Relaxed surfaces of Mg25Al2O28 (C2/m)

Miller indices refer to the conventional cell with roughly a = 10.3 Å, b = 5.9 Å, c = 17.2 Å, beta = 101.6°. A slab's termination, or an adsorbate's site, needn't be the most stable one. Unless it was free, the lattice is the bulk crystal's, which may come from another functional.

A (20-3) slab (6 Al, 75 Mg and 84 O atoms), relaxed in r2SCAN with the first 55 atoms held:
165
Lattice="5.8985 0 0 -2.9492 20.6772 0 0 0 24.9464" pbc="T T F"
O 0 14.766 11.351
O 2.949 14.765 11.393
Mg -1.519 19.108 11.419
Mg 1.519 19.108 11.419
O 2.949 20.645 11.373
Mg 1.478 1.439 11.467
Mg 4.421 1.439 11.467
O 0 2.931 11.477
O 2.949 2.924 11.458
Mg 1.473 4.408 11.471
Mg 4.426 4.408 11.471
O 0 5.895 11.475
O 2.949 5.895 11.475
Mg 1.473 7.382 11.479
Mg 4.426 7.382 11.479
O 0 8.859 11.473
O 2.949 8.866 11.492
Mg 1.478 10.351 11.483
Mg 4.421 10.351 11.483
O 2.949 11.809 11.459
Mg -1.43 13.359 11.531
Mg 1.43 13.359 11.531
Mg -1.475 16.234 11.475
Mg 1.475 16.234 11.475
O 0 20.658 11.491
O 0 11.822 11.577
O 0 17.702 11.557
O 2.949 17.702 11.599
Mg 0 20.625 13.546
O 1.465 1.436 13.562
O 4.434 1.436 13.562
Mg 0 2.931 13.567
Mg 2.949 2.925 13.566
O 1.475 4.414 13.571
O 4.424 4.414 13.571
Mg 0 5.902 13.575
Mg 2.949 5.897 13.574
O 1.485 7.392 13.58
O 4.414 7.392 13.58
Mg 0 8.879 13.595
Mg 2.949 8.872 13.58
O -1.404 10.379 13.565
O 1.404 10.379 13.565
Mg 2.949 11.797 13.559
Al 0 11.939 13.581
O -1.457 13.142 13.561
O 1.457 13.142 13.561
Mg 2.949 14.752 13.571
O -1.457 16.363 13.581
O 1.457 16.363 13.581
Al 0 17.566 13.56
Mg 2.949 17.708 13.583
O -1.404 19.126 13.577
O 1.404 19.126 13.577
Mg 2.949 20.633 13.562
O 2.949 17.716 6.924
O 0 2.919 7.233
O 0 5.893 7.246
O 2.949 5.893 7.242
O 0 8.861 7.246
O 2.949 11.826 7.232
O 0 14.758 7.205
O 0 20.669 7.219
Mg 1.484 1.437 7.305
Mg 4.414 1.437 7.305
O 2.949 2.929 7.283
Mg 1.473 4.413 7.285
Mg 4.425 4.413 7.285
Mg 1.475 7.384 7.287
Mg 4.424 7.384 7.287
O 2.949 8.863 7.255
Mg -1.476 10.352 7.296
Mg 1.476 10.352 7.296
O 0 11.821 7.285
Mg -1.468 13.309 7.309
Mg 1.468 13.309 7.309
Mg -1.511 16.299 7.337
Mg 1.511 16.299 7.337
Mg -1.507 19.11 7.343
Mg 1.507 19.11 7.343
O 0 17.712 7.375
O 2.949 14.767 7.453
O 2.949 20.656 7.461
O 1.415 1.415 9.389
O 4.483 1.415 9.389
Mg 0 2.928 9.367
Mg 2.949 2.942 9.371
O 1.473 4.407 9.374
O 4.426 4.407 9.374
Mg 0 5.9 9.367
Mg 2.949 5.901 9.367
O 1.476 7.378 9.376
O 4.422 7.378 9.376
Mg 0 8.866 9.373
Mg 2.949 8.871 9.374
O -1.467 10.351 9.387
O 1.467 10.351 9.387
Mg 0 11.834 9.384
Mg 2.949 11.843 9.399
O -1.534 13.326 9.383
O 1.534 13.326 9.383
Mg 0 14.753 9.363
Al 2.949 14.896 9.384
O -1.498 16.1 9.378
O 1.498 16.1 9.378
Mg 0 17.669 9.396
O -1.489 19.336 9.391
O 1.489 19.336 9.391
Al 2.949 20.531 9.374
Mg 0 20.667 9.374
O 0 8.834 15.643
O 0 11.809 15.592
O 2.949 11.803 15.551
Mg -1.427 16.16 15.61
Mg 1.427 16.16 15.61
O 0 17.692 15.558
Mg 1.476 1.44 15.674
Mg 4.422 1.44 15.674
O 0 2.93 15.671
O 2.949 2.929 15.669
Mg 1.478 4.409 15.678
Mg 4.421 4.409 15.678
O 0 5.894 15.685
O 2.949 5.893 15.664
Mg 1.465 7.38 15.671
Mg 4.434 7.38 15.671
O 2.949 8.858 15.737
Mg 1.501 10.412 15.727
Mg 4.398 10.412 15.727
Mg -1.459 13.278 15.662
Mg 1.459 13.278 15.662
O 2.949 14.743 15.712
O 2.949 17.703 15.674
Mg -1.478 19.154 15.667
Mg 1.478 19.154 15.667
O 0 20.649 15.67
O 2.949 20.641 15.652
O 0 14.755 15.768
Al 2.949 9.01 17.633
Al 2.949 14.576 17.628
Mg 0 8.809 17.743
Mg 0 17.674 17.743
Mg 2.949 17.654 17.725
O 1.472 1.445 17.8
O 4.426 1.445 17.8
Mg 0 2.92 17.761
Mg 2.949 2.926 17.763
O 1.473 4.42 17.805
O 4.426 4.42 17.805
Mg 0 5.879 17.758
Mg 2.949 5.905 17.757
O 1.553 7.412 17.78
O 4.345 7.412 17.78
O 1.482 10.117 17.765
O 4.416 10.117 17.765
Mg 0 11.858 17.827
O -1.489 13.462 17.78
O 1.489 13.462 17.78
Mg 0 14.791 17.759
O -1.55 16.182 17.78
O 1.55 16.182 17.78
O -1.462 19.151 17.783
O 1.462 19.151 17.783
Mg 0 20.637 17.753
Mg 2.949 20.626 17.752

A (10-1) slab (6 Al, 75 Mg and 84 O atoms), relaxed in r2SCAN:
165
Lattice="5.8985 0 0 0 18.2039 0 0 0 28.6022" pbc="T T F"
O 4.417 9.654 7.048
Mg 3.073 8.394 7.495
Mg 5.754 8.387 7.498
O 2.934 17.327 7.485
O 5.883 17.367 7.634
O 1.462 7.186 7.71
Mg 1.45 15.954 7.671
Mg 4.414 15.951 7.664
O 4.416 6.964 7.849
O 5.88 14.583 8.013
Mg 2.924 5.704 8.22
Mg 5.883 5.672 8.226
O 2.932 14.642 8.233
O 1.518 4.309 8.532
Mg 1.452 13.281 8.537
Mg 4.408 13.278 8.538
O 4.302 4.252 8.551
Mg 4.357 18.141 8.573
Mg 1.511 18.154 8.562
Mg 4.406 10.523 8.85
Mg 5.877 2.901 8.906
O 2.913 11.902 8.862
O 5.893 11.919 8.909
Al 2.946 2.951 9.046
O 4.303 1.746 9.138
O 1.571 1.773 9.11
Mg 1.456 10.587 9.3
O 0.018 9.064 9.455
O 2.902 9.068 9.457
O 1.565 16.527 9.829
O 4.299 16.523 9.831
Mg 1.46 7.677 9.884
Mg 4.405 7.658 9.904
Al 2.931 15.337 10.143
Mg 5.882 15.351 10.137
O 2.919 6.234 10.227
O 5.889 6.216 10.208
O 1.524 13.897 10.537
O 4.342 13.9 10.533
Mg 1.438 4.803 10.62
Mg 4.419 4.801 10.616
O 2.926 3.387 10.857
O 5.88 3.367 10.909
Mg 2.951 12.452 10.924
Mg 5.856 12.466 10.908
Mg 1.455 1.812 11.225
Mg 4.41 1.807 11.23
O 1.446 11.016 11.275
O 4.416 11.022 11.282
O 2.93 0.499 11.61
Mg 2.953 9.615 11.579
Mg 5.861 9.613 11.578
O 5.882 0.515 11.779
Mg 1.442 17.222 11.833
Mg 4.421 17.222 11.833
O 4.408 8.144 11.902
O 1.455 8.151 11.908
O 5.882 15.781 12.082
O 2.932 15.784 12.177
Mg 2.925 6.715 12.278
Mg 5.885 6.713 12.283
O 1.459 5.267 12.606
O 4.401 5.27 12.599
Mg 1.423 14.464 12.619
Mg 4.443 14.471 12.626
Mg 5.879 3.779 12.949
O 2.93 12.928 12.932
Mg 2.93 3.801 12.956
O 5.881 12.987 13.066
O 1.422 2.374 13.284
O 4.437 2.376 13.283
Mg 1.462 11.536 13.301
Mg 4.399 11.535 13.299
Mg 2.931 0.95 13.605
O 2.931 10.058 13.635
O 5.88 10.061 13.626
Al 5.883 0.729 13.651
O 1.459 17.839 13.94
O 4.405 17.84 13.937
Mg 1.455 8.643 13.955
Mg 4.407 8.641 13.964
O 2.932 7.184 14.301
O 5.879 7.184 14.301
Mg 2.926 16.286 14.301
Mg 1.455 5.725 14.647
Mg 4.407 5.727 14.638
O 1.459 14.733 14.663
O 4.405 14.732 14.665
O 2.931 4.31 14.967
O 5.88 4.307 14.976
Mg 2.931 13.419 14.998
Al 5.883 13.639 14.951
Mg 1.462 2.833 15.302
Mg 4.399 2.833 15.303
O 1.422 11.995 15.318
O 4.437 11.992 15.32
O 5.881 1.381 15.537
Mg 2.93 10.567 15.646
O 2.93 1.441 15.67
Mg 5.879 10.589 15.653
O 1.459 9.101 15.997
O 4.401 9.098 16.003
Mg 1.423 18.108 15.984
Mg 4.443 18.101 15.976
Mg 2.925 7.653 16.324
Mg 5.885 7.656 16.319
O 2.932 16.788 16.425
O 5.882 16.791 16.52
O 1.455 6.218 16.694
O 4.408 6.224 16.701
O 5.882 13.853 16.823
Mg 1.442 15.35 16.77
Mg 4.421 15.35 16.769
Mg 2.953 4.753 17.024
Mg 5.861 4.755 17.024
O 2.93 13.869 16.992
O 4.416 3.346 17.32
O 1.446 3.352 17.327
Mg 1.455 12.556 17.377
Mg 4.41 12.561 17.372
Mg 2.951 1.917 17.678
Mg 5.856 1.902 17.694
O 2.926 10.982 17.746
O 5.88 11.001 17.693
Mg 1.438 9.565 17.983
Mg 4.419 9.567 17.986
O 1.524 0.471 18.065
O 4.342 0.468 18.069
O 2.919 8.134 18.375
O 5.889 8.152 18.394
Al 2.931 17.236 18.459
Mg 5.882 17.221 18.466
Mg 1.46 6.691 18.718
Mg 4.405 6.71 18.698
O 1.565 16.045 18.773
O 4.299 16.05 18.771
O 0.018 5.304 19.147
O 2.902 5.3 19.145
Mg 1.456 3.781 19.302
O 1.571 12.595 19.492
O 4.303 12.622 19.465
Al 2.946 11.417 19.556
O 5.893 2.449 19.693
O 2.913 2.466 19.74
Mg 5.877 11.468 19.696
Mg 4.406 3.845 19.753
Mg 1.511 14.418 20.04
Mg 4.357 14.431 20.029
Mg 1.452 1.087 20.065
Mg 4.408 1.09 20.065
O 1.518 10.059 20.07
O 4.302 10.116 20.051
Mg 2.924 8.665 20.382
Mg 5.883 8.697 20.377
O 2.932 17.93 20.37
O 5.88 17.989 20.589
O 4.416 7.405 20.753
O 1.462 7.182 20.893
Mg 1.45 16.618 20.931
Mg 4.414 16.621 20.938
O 5.883 15.205 20.968
Mg 3.073 5.975 21.107
Mg 5.754 5.981 21.105
O 2.934 15.245 21.117
O 4.417 4.714 21.555

A (112) slab (6 Al, 75 Mg and 84 O atoms), relaxed in r2SCAN with the first 55 atoms held:
165
Lattice="5.9195 0 0 2.8749 20.6884 0 0 0 24.9612" pbc="T T F"
Mg 2.927 17.677 11.345
Al 5.802 17.656 11.334
O 1.481 1.455 11.424
O 4.455 1.458 11.421
Mg 2.963 2.947 11.425
Mg 5.924 2.95 11.425
O 1.479 4.434 11.433
O 4.439 4.434 11.433
Mg 2.954 5.919 11.442
Mg 5.916 5.921 11.442
O 1.478 7.413 11.443
O 4.424 7.41 11.445
O 4.483 10.405 11.424
O 7.312 10.427 11.447
O 4.465 13.247 11.439
O 7.294 13.218 11.351
Mg 2.917 14.778 11.433
Mg 5.877 14.778 11.433
O 7.288 16.31 11.427
O 4.442 19.13 11.42
O 7.27 19.151 11.443
Mg 2.886 20.669 11.414
Mg 5.847 20.673 11.414
Mg 2.948 8.887 11.452
Mg 5.906 8.884 11.453
Mg 2.907 11.88 11.521
Al 5.952 11.9 11.533
O 4.459 16.339 11.515
O 5.842 11.758 13.414
O 5.871 17.745 13.43
Mg 1.495 1.473 13.516
Mg 4.453 1.47 13.515
O 2.97 2.957 13.52
O 5.93 2.957 13.52
Mg 1.487 4.443 13.526
Mg 4.444 4.44 13.525
O 2.964 5.915 13.527
O 5.918 5.925 13.544
Mg 1.472 7.424 13.545
Mg 4.44 7.409 13.536
O 5.92 8.86 13.525
Mg 4.427 10.336 13.519
Mg 1.482 10.447 13.545
O 3.026 11.74 13.527
Mg 4.407 13.301 13.52
O 5.789 14.861 13.514
Mg 7.332 16.154 13.496
Mg 4.387 16.266 13.522
O 2.895 17.742 13.516
Mg 4.375 19.192 13.505
Mg 7.343 19.177 13.496
O 2.897 20.676 13.496
O 5.85 20.686 13.514
O 2.944 8.857 13.611
O 2.972 14.844 13.627
O 4.171 16.119 7.004
O 1.375 1.309 7.191
O 4.536 1.386 7.218
Mg 2.986 2.987 7.248
Mg 5.925 2.963 7.249
O 1.49 4.387 7.176
O 4.446 4.408 7.18
Mg 2.958 5.935 7.245
Mg 5.916 5.931 7.243
O 1.474 7.394 7.19
O 4.43 7.396 7.194
O 1.451 10.389 7.199
O 4.425 10.38 7.189
O 4.336 13.386 7.245
O 7.49 13.43 7.163
O 7.483 19.38 7.189
Mg 2.947 8.89 7.257
Mg 5.904 8.883 7.256
Mg 2.941 11.833 7.268
Mg 5.886 11.815 7.28
Mg 5.849 14.764 7.329
O 7.291 16.232 7.269
Mg 2.804 17.685 7.31
O 4.307 19.234 7.259
Mg 5.86 20.631 7.26
Al 2.892 20.666 7.404
Al 2.958 14.778 7.456
Mg 5.613 17.489 7.45
O 0.019 0.011 9.265
O 2.969 0.004 9.312
O 2.962 2.934 9.284
O 5.93 2.941 9.308
Mg 1.478 4.45 9.347
Mg 4.446 4.456 9.349
O 2.957 5.906 9.308
O 5.918 5.908 9.309
O 2.943 8.885 9.333
O 5.909 8.875 9.315
O 2.941 11.822 9.313
O 2.861 14.715 9.264
O 5.954 14.694 9.315
O 2.789 17.825 9.309
Mg 1.504 1.48 9.365
Mg 4.434 1.497 9.361
Mg 1.471 7.408 9.354
Mg 4.432 7.412 9.354
Mg 1.465 10.363 9.364
Mg 4.415 10.376 9.375
O 5.889 11.818 9.369
Mg 7.362 13.273 9.364
Mg 4.431 13.367 9.396
Mg 7.331 16.222 9.373
O 5.888 17.796 9.425
Mg 4.345 19.107 9.364
Mg 7.304 19.207 9.362
O 4.362 10.256 15.506
O 1.494 1.468 15.593
O 4.458 1.469 15.592
O 1.491 4.428 15.601
O 4.448 4.438 15.6
O 1.532 7.415 15.571
O 4.385 7.46 15.604
O 1.543 10.278 15.588
O 4.341 13.373 15.577
O 7.448 13.411 15.646
Al 2.876 14.676 15.562
Mg 5.906 14.715 15.558
O 4.356 16.24 15.589
O 7.397 16.221 15.564
Mg 2.906 17.707 15.619
Mg 5.867 17.703 15.624
O 4.386 19.2 15.579
O 7.334 19.199 15.58
Mg 2.895 20.675 15.637
Mg 5.856 20.677 15.636
Mg 2.972 2.967 15.651
Mg 5.931 2.969 15.652
Mg 2.97 5.946 15.672
Mg 5.926 5.953 15.667
Al 3.009 8.964 15.734
Mg 2.939 11.822 15.676
Mg 5.917 11.828 15.653
Mg 5.904 8.935 15.766
O 2.898 8.772 17.524
O 2.922 14.842 17.5
O 5.993 11.93 17.623
Mg 1.497 1.47 17.708
Mg 4.457 1.476 17.709
O 2.974 2.934 17.737
O 5.933 2.933 17.742
Mg 1.491 4.437 17.72
Mg 4.451 4.467 17.722
O 5.932 5.869 17.718
Mg 1.506 7.37 17.715
O 2.83 11.947 17.734
Mg 4.422 13.091 17.739
Mg 7.362 13.327 17.689
O 5.88 14.829 17.74
Mg 4.406 16.203 17.655
Mg 7.346 16.239 17.665
O 2.903 17.741 17.727
O 5.87 17.742 17.692
Mg 4.381 19.185 17.697
Mg 7.342 19.193 17.697
O 2.896 20.678 17.726
O 5.856 20.679 17.732
O 2.971 5.877 17.76
Mg 4.477 7.57 17.776
O 6.058 8.747 17.763
Mg 1.453 10.4 17.796

A (111) slab (6 Al, 75 Mg and 84 O atoms), relaxed in r2SCAN with the first 67 atoms held:
165
Lattice="5.9195 0 0 -0.0638 18.2179 0 0 0 28.5405" pbc="T T F"
O 4.349 15.867 11.543
Mg 1.487 6.717 11.565
Mg 4.444 6.714 11.565
O 1.52 15.915 11.622
O 0.01 5.269 11.9
O 2.97 5.269 11.9
Mg -0.022 14.378 11.9
Mg 2.938 14.378 11.9
Mg 1.495 3.824 12.236
Mg 4.453 3.821 12.235
O 4.355 12.84 12.178
O 1.527 12.889 12.257
O 0.022 2.374 12.557
O 2.976 2.387 12.571
Mg -0.032 11.577 12.65
Al 3.013 11.599 12.656
Mg 1.5 0.931 12.905
Mg 4.468 0.914 12.9
O 1.544 10.119 12.893
O 4.373 10.145 12.91
O -0.044 17.74 13.248
O 2.932 17.723 13.164
Mg 0.01 8.648 13.268
Mg 2.968 8.645 13.27
O 1.485 7.208 13.6
O 4.459 7.211 13.597
Mg 4.394 16.19 13.592
Mg 1.449 16.304 13.592
Mg 0.016 5.756 13.938
Mg 2.977 5.758 13.938
O 2.85 14.936 13.907
O 0.034 14.944 14.021
O 1.501 4.309 14.27
O 4.46 4.309 14.27
Mg 1.469 13.418 14.27
O 2.904 11.892 14.52
Mg 0.024 2.86 14.603
Mg 2.985 2.862 14.602
O 0.087 11.9 14.634
O 1.516 1.41 14.94
O 4.462 1.407 14.943
Mg 1.488 10.531 14.948
Mg 4.463 10.646 14.948
O 2.981 9.096 15.292
Mg -0.03 18.191 15.271
Mg 2.928 18.188 15.272
O 0.005 9.113 15.377
Mg 1.501 7.687 15.635
Mg 4.453 7.703 15.641
O 1.393 16.717 15.647
O 4.484 16.69 15.63
Al 5.844 15.236 15.884
Mg 2.969 15.259 15.89
O 0.025 6.23 15.969
O 2.979 6.244 15.983
Mg 1.506 4.794 16.305
Mg 4.468 4.797 16.305
O 1.411 13.947 16.284
O 4.501 13.995 16.363
O 0.031 3.349 16.64
O 2.991 3.349 16.64
Mg -0.001 12.458 16.64
Mg 2.959 12.458 16.64
O 1.417 10.92 16.918
Mg 1.514 1.901 16.976
Mg 4.476 1.904 16.976
O 4.507 10.969 16.997
O 0.012 6.809 7.052
O 1.217 14.218 7.147
Mg 1.356 5.538 7.493
Mg 4.59 5.537 7.492
Mg 0.166 15.702 7.49
O 4.549 14.555 7.605
O 2.975 4.34 7.701
O 0.017 4.114 7.841
Mg 2.869 13.469 7.853
Al -0.045 13.243 8.031
O 4.51 11.925 8.147
Mg 1.493 2.795 8.199
Mg 4.466 2.805 8.196
O 1.391 11.905 8.258
O 0.032 1.415 8.535
O 2.982 1.444 8.465
Mg 2.942 10.558 8.549
Mg -0.003 10.487 8.577
Mg 0.001 7.702 8.838
Mg 4.452 0.042 8.879
O 1.504 9.113 8.866
O 4.406 9.126 8.865
O 5.833 16.912 8.944
Mg 1.475 18.182 8.903
Mg 2.96 7.766 9.271
O 1.525 6.211 9.449
O 4.414 6.216 9.446
O 2.986 16.942 9.371
Mg 4.201 15.291 9.452
Mg 2.973 4.808 9.845
O 5.843 13.771 9.843
Mg 0.015 4.792 9.88
O 2.976 13.788 9.886
O 1.511 3.337 10.204
O 4.446 3.344 10.201
Mg 4.404 12.42 10.232
Mg 1.478 12.504 10.233
Mg 0.021 1.898 10.552
Mg 2.988 1.909 10.56
O -0.011 10.988 10.594
O 2.946 11.014 10.686
O 1.564 0.407 10.908
O 4.434 0.432 10.914
Mg 1.451 9.596 10.904
Mg 4.462 9.581 10.9
Mg -0.014 17.17 11.155
Al 2.873 17.163 11.194
O 0.001 8.138 11.27
O 2.967 8.126 11.253
O 0.025 0.49 17.289
O 2.995 0.476 17.276
Al 0.024 9.643 17.32
Mg 2.974 9.627 17.331
O 1.432 8.211 17.618
O 4.534 8.222 17.622
Mg 1.423 17.241 17.646
Mg 4.423 17.241 17.654
O -0.03 15.791 17.858
Mg 0.024 6.729 18
Mg 2.983 6.724 17.991
O 2.925 15.825 17.952
O 1.515 5.299 18.34
O 4.457 5.299 18.339
Mg 4.444 14.373 18.338
Mg 1.455 14.383 18.355
O 0.036 12.924 18.643
Mg 0.029 3.836 18.665
Mg 2.987 3.826 18.701
O 2.976 12.956 18.667
O 1.548 2.424 19.091
O 4.426 2.416 19.095
O 0.036 10 19.159
Mg 4.499 11.491 19.221
Mg 2.983 0.855 19.271
O 2.981 10.006 19.318
Mg 1.509 11.512 19.29
Mg 0.023 0.919 19.706
Mg 1.513 8.668 19.679
Mg 4.457 8.675 19.687
O 1.442 17.74 19.665
O 4.386 17.706 19.682
O 2.985 7.212 20.022
O 0.025 7.279 20.046
Mg 2.878 16.303 19.997
Mg 5.856 16.305 20.019
O 1.408 14.984 20.328
Mg 1.499 5.857 20.352
Mg 4.472 5.858 20.351
O 4.275 14.881 20.361
Al 3.094 13.359 20.622
O 0.026 4.539 20.69
O 2.986 4.316 20.835
Mg 0.083 13.457 20.803
Mg 1.369 3.109 21.047
Mg 4.602 3.111 21.05
O 4.454 12.326 20.979
O 1.681 12.419 21.02
O 0.025 1.84 21.482
